Relaxed structures from a DFT study of the aqueous cleavage of the Si-O bond of Si(OH)3-OCH3 (a cluster model of deposited SiO2) by HF; 3 further explicit waters

They can include metastable forms and fragments. Learned potentials proposed many of the starting structures.

The reactants' complex (1 C, 1 F, 13 H, 7 O and 1 Si atoms, singlet), relaxed in B3LYP-D4 in a continuum of water:
23
pbc="F F F"
C 1.646 1.757 -0.106
O 0.291 1.362 -0.36
Si -0.192 0.483 -1.671
O 0.633 -0.915 -1.763
O -1.803 0.318 -1.548
O 0.169 1.254 -3.068
F -2.737 -1.675 -0.064
O -1.214 -1.514 1.736
O 1.208 -2.13 0.61
O -1.099 1.137 1.992
H 2.285 0.874 0.053
H 1.654 2.375 0.801
H 2.043 2.346 -0.948
H 0.861 -1.388 -0.925
H -2.186 -0.416 -1.008
H -0.29 2.08 -3.281
H -2.045 -1.627 0.77
H -0.321 -1.768 1.39
H -1.155 -0.533 1.927
H 1.414 -3.078 0.565
H 1.973 -1.723 1.05
H -0.525 1.477 2.695
H -0.61 1.305 1.152

The products' complex (1 C, 1 F, 13 H, 7 O and 1 Si atoms, singlet), relaxed in B3LYP-D4 in a continuum of water:
23
pbc="F F F"
C 2.261 0.302 -1.469
O 0.895 0.112 -1.843
Si -1.057 1.952 0.611
O -2.33 1.028 0.959
O 0.181 1.494 1.59
O -0.63 2.029 -0.943
F -1.479 3.451 1.023
O -2.694 -1.197 -0.412
O -0.088 -1.985 -0.43
O 0.605 -1.231 2.068
H 2.628 1.206 -1.975
H 2.877 -0.557 -1.781
H 2.359 0.439 -0.378
H -2.494 0.178 0.45
H 1.044 1.925 1.488
H -0.05 1.296 -1.324
H 0.553 -0.699 -1.391
H -1.788 -1.595 -0.441
H -3.24 -1.839 0.068
H 0.19 -2.891 -0.634
H 0.219 -1.8 0.499
H 1.539 -1.361 2.29
H 0.498 -0.258 1.975

An intermediate (1 C, 1 F, 13 H, 7 O and 1 Si atoms, singlet), relaxed in B3LYP-D4 in a continuum of water:
23
pbc="F F F"
C -0.25 -1.902 1.913
O -0.413 -1.076 0.76
Si 0.544 -1.111 -0.628
O 0.265 -2.337 -1.739
O -0.633 -0.095 -1.502
O 1.664 0.132 -0.858
F 1.771 -2.057 0.139
O -1.149 2.175 -0.758
O 1.367 2.836 -0.844
O -1.495 1.255 1.645
H -0.224 -2.968 1.64
H 0.673 -1.653 2.459
H -1.113 -1.729 2.573
H 0.779 -3.138 -1.562
H -1.454 -0.561 -1.715
H 2.53 -0.078 -0.48
H -1.146 0.374 1.345
H -0.944 1.153 -1.135
H -0.233 2.606 -0.784
H 1.663 3.222 -1.683
H 1.567 1.867 -0.91
H -1.354 1.991 0.216
H -2.414 1.095 1.908

An intermediate (1 C, 1 F, 13 H, 7 O and 1 Si atoms, singlet), relaxed in B3LYP-D4 in a continuum of water:
23
pbc="F F F"
C 1.428 -1.845 -0.346
O 0.881 -0.668 0.284
Si -0.75 -0.68 1.215
O -0.151 -1.977 2.057
O -1.514 -0.923 -0.254
O -0.363 0.879 1.671
F -2.223 -0.661 2.076
O 1.319 1.222 -1.352
O -1.07 0.602 -2.519
O 0.893 3.101 0.582
H 1.74 -2.548 0.434
H 0.677 -2.311 -1
H 2.297 -1.533 -0.938
H -0.77 -2.349 2.702
H -2.474 -1.033 -0.181
H -1.037 1.283 2.238
H 1.05 0.141 -0.343
H 0.501 1.129 -1.9
H 1.191 2.039 -0.811
H -1.001 0.018 -3.29
H -1.258 0.004 -1.758
H 0.432 2.349 1.021
H 0.201 3.758 0.415
